Relaxed structures from a DFT study of a Ga dangling bond (backed by two As and one O) near the interface of Al2O3 on Ga-terminated GaAs(001)

They can include metastable forms and reference structures, such as a clean host or a free molecule. Learned potentials proposed many of the starting structures, and made any amorphous part.

A reaction's end (Al56As48FGa56H2O95, net moment 1 μB), relaxed in HSE06:
258
Lattice="11.3358 0 0 0 11.3358 0 -0.0466 0.1965 31.2178" pbc="T T T"
O 1.727 4.08 0.243
Ga 8.671 8.699 0.154
Ga 2.571 8.828 0.23
Ga 8.165 2.748 0.255
Ga 5.804 5.504 0.319
Ga 0.136 11.26 0.314
Ga 5.265 0.476 0.486
Ga 2.862 2.906 0.976
As 9.815 4.298 1.382
As 1.256 7.157 1.47
As 7.069 7.272 1.483
As 4.102 10.06 1.705
As 9.895 10.062 1.738
As 1.337 1.338 1.92
As 6.962 1.469 1.874
As 4.37 4.449 1.95
Ga 8.462 5.748 2.913
Ga 11.221 2.975 2.987
Ga 2.693 5.852 3.03
Ga 5.612 8.612 2.998
Ga 11.296 8.539 3.05
Ga 8.45 0.051 3.192
Ga 5.7 2.976 3.33
Ga 2.788 11.352 3.3
As 1.329 4.358 4.446
As 9.849 7.132 4.445
As 9.847 1.572 4.502
As 4.163 7.236 4.457
As 6.998 9.966 4.528
As 4.204 1.517 4.613
As 7.137 4.445 4.566
As 1.321 9.929 4.583
Ga 11.259 0.11 5.907
Ga 2.736 2.958 5.934
Ga 5.593 5.816 5.888
Ga 11.271 5.759 5.902
Ga 8.445 8.545 5.907
Ga 5.628 0.085 5.982
Ga 8.476 2.962 5.971
Ga 2.787 8.584 5.975
As 4.191 4.38 7.314
As 9.851 10.009 7.313
As 1.337 1.512 7.35
As 7.043 1.535 7.362
As 9.883 4.363 7.377
As 1.35 7.166 7.354
As 7.007 7.184 7.358
As 4.191 10.015 7.381
Ga 8.462 0.096 8.749
Ga 2.765 0.1 8.778
Ga 11.266 2.923 8.783
Ga 5.595 2.957 8.752
Ga 2.788 5.774 8.759
Ga 8.429 5.76 8.771
Ga 5.612 8.609 8.792
Ga 11.278 8.618 8.758
As 1.369 4.348 10.147
As 4.191 1.528 10.168
As 9.852 1.497 10.205
As 7.012 4.351 10.205
As 4.178 7.203 10.201
As 9.841 7.204 10.164
As 1.356 10.019 10.215
As 7.048 10.039 10.172
Ga 11.296 5.787 11.53
Ga 5.636 0.123 11.574
Ga 11.286 0.111 11.644
Ga 2.748 2.928 11.568
Ga 8.399 2.887 11.621
Ga 5.608 5.803 11.613
Ga 8.441 8.622 11.602
Ga 2.772 8.604 11.664
As 9.901 4.332 12.909
As 1.376 1.545 13.049
As 4.148 4.357 12.951
As 1.323 7.144 13.037
As 6.991 7.266 13.037
As 9.877 9.995 13.045
As 4.249 10.068 13.008
As 6.981 1.493 13.1
Ga 8.499 5.779 14.239
Ga 2.883 0.169 14.431
Ga 5.453 2.951 14.426
Ga 11.279 3.005 14.431
Ga 2.773 5.715 14.43
Ga 11.305 8.602 14.491
Ga 5.567 8.669 14.549
Ga 8.433 11.352 14.473
As 6.999 4.444 15.581
As 9.867 1.518 15.79
As 9.836 7.073 15.824
As 3.958 7.297 15.826
As 1.563 9.985 15.779
As 4.072 1.644 16.003
As 1.348 4.344 15.955
As 7.09 10.004 16.059
Ga 8.217 2.885 16.928
Ga 5.688 6.06 16.902
Ga 0.19 0.194 16.981
Ga 5.804 0.419 17.237
Ga 0.141 5.992 17.335
Ga 8.251 8.124 17.34
Ga 2.285 2.74 17.641
Ga 2.616 8.628 17.699
H 5.178 4.476 17.805
O 7.039 1.736 17.912
O 6.692 7.292 17.923
O 0.9 7.687 17.915
O 1.241 1.233 18.201
F 4.925 3.553 18.297
O 11.153 10.403 18.433
O 8.678 3.7 18.482
O 4.294 8.412 18.612
O 4.79 11.215 18.695
Al 11.107 8.703 18.834
O 11.196 5.093 18.925
O 9.43 8.025 18.872
O 2.628 3.887 19.074
O 2.303 9.982 19.23
Al 7.534 2.414 19.549
Al 5.799 7.613 19.526
Al 1.092 11.286 19.569
Al 9.992 3.868 19.7
Al 4.012 9.729 19.794
Al 4.329 3.952 20.049
Al 5.199 0.753 20.124
Al 1.306 4.753 20.108
O 4.902 6.022 20.066
O 6.46 3.722 20.236
O 6.906 0.73 20.344
O 9.134 2.28 20.315
O 1.882 6.566 20.294
O 0.278 3.172 20.376
O 7.326 6.886 20.385
O 6.069 9.296 20.445
Al 8.864 7.67 20.586
O -0.007 8.59 20.603
O 4.318 2.185 20.685
Al 7.245 5.181 20.846
O 10.888 11.255 20.787
O 9.054 4.923 20.885
O 1.831 0.886 21.004
Al 3.492 6.612 21.012
O 3.871 8.378 21.139
O 8.729 9.348 21.124
Al 7.328 10.486 21.219
O 4.254 10.983 21.189
O 3.173 4.657 21.3
Al 9.74 1.109 21.367
Al 0.59 7.068 21.421
Al 10.395 9.776 21.606
Al 0.885 2.217 21.674
O 0.309 5.293 21.663
Al 3.365 1.159 21.828
O 9.889 7.14 22.057
O 8.566 0.226 22.238
Al 5.028 9.24 22.24
Al 9.996 5.266 22.407
O 10.766 1.829 22.634
O 6.771 5.234 22.563
O 2.169 2.736 22.81
O 3.571 6.533 22.917
O 6.468 10.312 22.851
Al 3.022 4.466 23.043
O 1.063 7.677 23.024
O 6.043 7.865 23.057
O 6.681 2.104 23.283
O 9.021 3.854 23.326
O 10.751 9.673 23.339
Al 5.402 6.18 23.364
O 3.99 0.843 23.459
Al 7.224 3.796 23.518
O 3.717 9.388 23.584
O 4.659 4.361 23.657
Al 7.661 0.345 23.765
Al 10.66 7.623 23.833
Al 2.665 7.893 23.782
Al 9.839 2.455 24.008
O 10.641 5.827 24.033
Al 7.135 8.864 24.1
O 1.496 0.678 24.268
Al 5.337 1.613 24.284
Al 0.387 10.66 24.479
Al 3.086 10.88 24.452
Al 1.542 2.563 24.606
O 2.046 4.426 24.554
O 8.245 10.187 24.578
O 8.781 7.81 24.695
O 8.765 1.389 24.849
O 11.165 3.083 24.954
O 1.771 9.692 25.024
O 5.309 6.278 25.112
O 6.425 0.49 25.219
O 6.831 4.207 25.174
Al 5.026 4.444 25.444
Al 10.877 4.8 25.397
O 4.686 2.635 25.534
O 2.332 7.175 25.464
Al 9.488 9.38 25.503
O 11.03 8.17 25.575
O 6.118 8.951 25.638
O 10.613 10.775 25.828
O 3.993 11.382 25.932
Al 2.252 5.452 26.006
Al 1.346 8.458 26.225
O 9.404 5.128 26.334
Al 7.794 1.147 26.422
O 2.027 2.286 26.37
Al 5.867 7.332 26.364
Al 5.653 10.521 26.377
Al 8.974 7.099 26.503
Al 3.7 1.712 26.601
Al 7.621 4.568 26.724
O 3.752 4.862 26.657
O 0.636 5.224 26.729
O 7.355 6.505 26.836
O 7.925 2.774 27.046
O 8.89 8.909 27.102
O 4.616 7.236 27.597
Al 10.538 11.078 27.557
O 6.684 11.49 27.616
O 9.077 0.679 27.805
Al 0.863 2.292 27.769
O 6.046 4.529 27.788
O 2.089 9.012 27.753
O 4.833 9.838 27.853
O 0.697 0.55 28.023
O 10.677 3.158 27.989
O 9.959 6.913 27.993
Al 10.409 5.17 28.087
O 4.348 1.67 28.215
Al 4.505 5.539 28.264
Al 9.019 2.649 28.427
Al 3.745 8.541 28.393
O 11.014 9.696 28.515
O 8.622 4.512 28.729
Al 9.668 8.542 28.762
Al 4.836 11.314 28.772
Al 1.426 10.35 28.915
O 1.863 2.832 29.112
O 3.043 5.37 29.132
Al 7.698 11.455 29.214
Al 6.95 4.861 29.276
O 3.025 11.287 29.286
Al 3.135 1.711 29.528
O 0.102 5.339 29.575
O 5.69 6.032 29.727
O 8.427 9.843 29.713
Al 1.714 4.568 29.788
O 8.297 1.848 29.878
O 3.509 8.483 30.068
O 6.013 11.454 30.084
H 10.776 0.974 30.402
O 9.786 7.723 30.465
O 1.178 10.152 30.701
O 6.915 4.232 30.912
O 3.933 1.967 31.052
Ga 10.862 6.257 31.129

A reaction's end (Al56As48FGa56H2O95, net moment 1 μB), relaxed in HSE06:
258
Lattice="11.3358 0 0 0 11.3358 0 -0.0466 0.1965 31.2178" pbc="T T T"
Ga 8.671 8.711 0.148
Ga 8.162 2.761 0.248
O 1.722 4.093 0.25
Ga 2.57 8.832 0.22
Ga 5.802 5.52 0.313
Ga 0.139 11.264 0.308
Ga 5.265 0.483 0.48
Ga 2.862 2.916 0.974
As 9.821 4.303 1.374
As 1.26 7.16 1.463
As 7.077 7.278 1.481
As 4.107 10.061 1.696
As 9.904 10.063 1.735
As 1.344 1.339 1.916
As 6.969 1.472 1.867
As 4.377 4.454 1.945
Ga 8.473 5.751 2.903
Ga 11.229 2.98 2.974
Ga 2.701 5.856 3.02
Ga 11.307 8.54 3.044
Ga 5.622 8.616 2.988
Ga 8.46 0.056 3.183
Ga 5.711 2.979 3.321
Ga 2.8 11.354 3.291
As 1.344 4.356 4.437
As 9.865 7.129 4.438
As 4.18 7.234 4.446
As 9.864 1.571 4.493
As 7.015 9.965 4.52
As 4.221 1.515 4.605
As 7.154 4.443 4.558
As 1.34 9.926 4.576
Ga 11.28 0.109 5.894
Ga 2.755 2.955 5.922
Ga 5.61 5.814 5.876
Ga 11.29 5.755 5.892
Ga 8.464 8.543 5.896
Ga 5.649 0.084 5.971
Ga 8.497 2.96 5.959
Ga 2.811 8.581 5.963
As 1.363 1.504 7.34
As 4.215 4.373 7.304
As 1.381 7.156 7.341
As 7.031 7.176 7.347
As 9.879 10.003 7.301
As 7.072 1.528 7.351
As 9.909 4.353 7.369
As 4.219 10.008 7.372
Ga 8.495 0.089 8.735
Ga 5.628 2.952 8.734
Ga 11.315 8.612 8.737
Ga 2.795 0.093 8.764
Ga 11.295 2.912 8.773
Ga 2.811 5.76 8.751
Ga 8.455 5.752 8.756
Ga 5.643 8.603 8.781
As 4.234 1.517 10.149
As 1.4 4.328 10.146
As 9.886 7.188 10.138
As 9.889 1.481 10.198
As 7.049 4.334 10.194
As 4.209 7.189 10.186
As 1.391 10.009 10.205
As 7.091 10.026 10.159
Ga 11.315 5.763 11.519
Ga -0.01 0.098 11.64
Ga 5.686 0.119 11.553
Ga 2.791 2.902 11.556
Ga 8.44 2.87 11.614
Ga 5.641 5.79 11.592
Ga 2.808 8.59 11.646
Ga 8.505 8.612 11.574
As 4.194 4.336 12.935
As 9.929 4.316 12.914
As 1.429 1.517 13.049
As 1.345 7.133 13.015
As 7.066 7.237 12.99
As 9.925 9.977 13.047
As 4.299 10.055 12.974
As 7.031 1.473 13.092
Ga 8.507 5.736 14.26
Ga 2.958 0.142 14.428
Ga 5.51 2.935 14.416
Ga 0.012 3.005 14.418
Ga 2.761 5.679 14.392
Ga -0.015 8.551 14.501
Ga 5.698 8.706 14.468
Ga 8.49 11.337 14.481
As 7.02 4.414 15.611
As 4.237 7.147 15.633
As 9.97 1.49 15.763
As 9.84 7.042 15.835
As 1.667 9.885 15.766
As 4.139 1.619 15.979
As 1.394 4.344 15.967
As 7.129 9.994 16.059
Ga 8.313 2.855 16.912
Ga 0.3 0.164 16.967
Ga 5.671 5.854 17.087
Ga 5.844 0.405 17.276
Ga 8.204 8.069 17.331
Ga 0.154 5.986 17.351
Ga 2.402 2.704 17.61
O 7.169 1.677 17.853
O 6.653 7.241 17.94
O 0.87 7.719 17.935
Ga 2.52 8.735 17.886
H 4.908 4.931 18.065
O 1.315 1.22 18.187
O 8.705 3.739 18.442
O 11.184 10.421 18.42
O 4.208 8.379 18.59
O 4.804 11.152 18.695
F 4.808 2.379 18.81
O 9.392 8.064 18.844
Al 11.048 8.73 18.828
O 11.238 5.093 18.933
O 2.722 3.845 19.041
O 2.309 10.031 19.288
Al 7.488 2.431 19.509
Al 5.856 7.641 19.574
Al 1.08 11.321 19.6
Al 9.984 3.897 19.705
Al 4.088 9.76 19.798
Al 5.072 0.945 20.034
Al 4.31 3.727 20.081
O 6.374 3.786 20.13
Al 1.363 4.757 20.135
O 6.803 0.809 20.307
O 9.093 2.313 20.288
O 5.028 6.201 20.304
O 1.883 6.608 20.294
O 0.294 3.179 20.379
O 7.391 6.936 20.375
O 6.03 9.314 20.384
Al 8.892 7.734 20.591
O 11.255 8.607 20.597
Al 7.151 5.245 20.817
O 10.849 11.293 20.764
O 9.005 4.925 20.877
O 1.81 0.88 21.049
Al 3.496 6.689 21.023
O 4.306 2.216 21.076
O 8.682 9.412 21.102
O 3.123 4.661 21.247
O 3.793 8.472 21.169
Al 7.244 10.557 21.175
O 4.256 11.02 21.169
Al 9.698 1.151 21.349
Al 0.575 7.09 21.416
O 0.281 5.322 21.646
Al 10.344 9.83 21.608
Al 0.868 2.227 21.697
Al 3.334 1.062 21.929
O 9.861 7.167 22.068
O 8.507 0.275 22.203
Al 4.952 9.291 22.279
Al 9.956 5.286 22.389
O 10.727 1.844 22.628
O 6.751 5.246 22.552
O 6.419 10.341 22.827
O 2.106 2.759 22.855
O 3.523 6.55 22.907
Al 2.981 4.462 23.011
O 1.026 7.706 23.025
O 5.994 7.897 23.036
O 6.659 2.117 23.289
O 8.996 3.869 23.327
Al 5.365 6.199 23.315
O 10.722 9.713 23.332
O 3.95 0.787 23.548
Al 7.202 3.813 23.508
O 4.621 4.38 23.621
O 3.667 9.396 23.643
Al 7.626 0.372 23.748
Al 10.623 7.633 23.827
Al 2.629 7.89 23.787
Al 9.813 2.472 24.009
O 10.611 5.839 24.022
Al 7.098 8.882 24.074
O 1.457 0.699 24.299
Al 5.309 1.625 24.277
O 8.212 10.202 24.544
Al 0.343 10.687 24.49
Al 3.039 10.874 24.542
Al 1.513 2.59 24.626
O 2.025 4.457 24.556
O 8.746 7.827 24.684
O 8.738 1.4 24.844
O 11.134 3.099 24.963
O 5.278 6.297 25.073
O 1.71 9.723 25.079
O 6.394 0.503 25.22
O 6.792 4.217 25.163
Al 4.985 4.466 25.399
Al 10.854 4.819 25.391
O 4.649 2.653 25.516
O 2.295 7.193 25.471
Al 9.441 9.396 25.495
O 10.986 8.176 25.575
O 6.093 8.966 25.623
O 10.557 10.791 25.828
Al 2.232 5.469 26.007
O 3.96 11.387 26.007
Al 1.3 8.462 26.245
O 9.379 5.141 26.331
Al 5.839 7.34 26.335
Al 7.768 1.167 26.415
O 2.01 2.314 26.387
Al 5.635 10.528 26.382
Al 8.95 7.109 26.493
Al 3.687 1.741 26.615
O 3.741 4.88 26.647
Al 7.588 4.582 26.706
O 0.611 5.245 26.73
O 7.327 6.513 26.812
O 7.912 2.794 27.041
O 8.854 8.919 27.097
O 6.661 0.174 27.617
O 4.602 7.239 27.585
Al 10.513 11.09 27.555
O 9.052 0.692 27.808
Al 0.846 2.3 27.78
O 6.043 4.537 27.802
O 2.077 9.008 27.765
O 4.842 9.834 27.87
O 0.676 0.556 28.019
O 10.665 3.169 27.992
O 9.934 6.924 27.988
Al 10.397 5.183 28.083
O 4.344 1.701 28.227
Al 4.505 5.543 28.257
Al 9.004 2.67 28.424
Al 3.742 8.544 28.395
O 10.999 9.7 28.5
O 8.625 4.525 28.746
Al 9.647 8.552 28.751
Al 4.834 11.332 28.757
Al 1.416 10.359 28.902
O 1.843 2.831 29.13
O 3.054 5.353 29.139
Al 7.689 11.47 29.209
Al 6.951 4.879 29.28
O 3.018 11.298 29.273
Al 3.128 1.72 29.532
O 0.103 5.355 29.569
O 5.695 6.056 29.727
O 8.419 9.857 29.713
Al 1.71 4.573 29.791
O 8.289 1.863 29.878
O 3.513 8.471 30.071
O 6.006 11.469 30.079
H 10.771 0.982 30.405
O 9.782 7.734 30.459
O 1.176 10.155 30.69
O 6.91 4.247 30.917
O 3.926 1.97 31.057
Ga 10.859 6.27 31.118
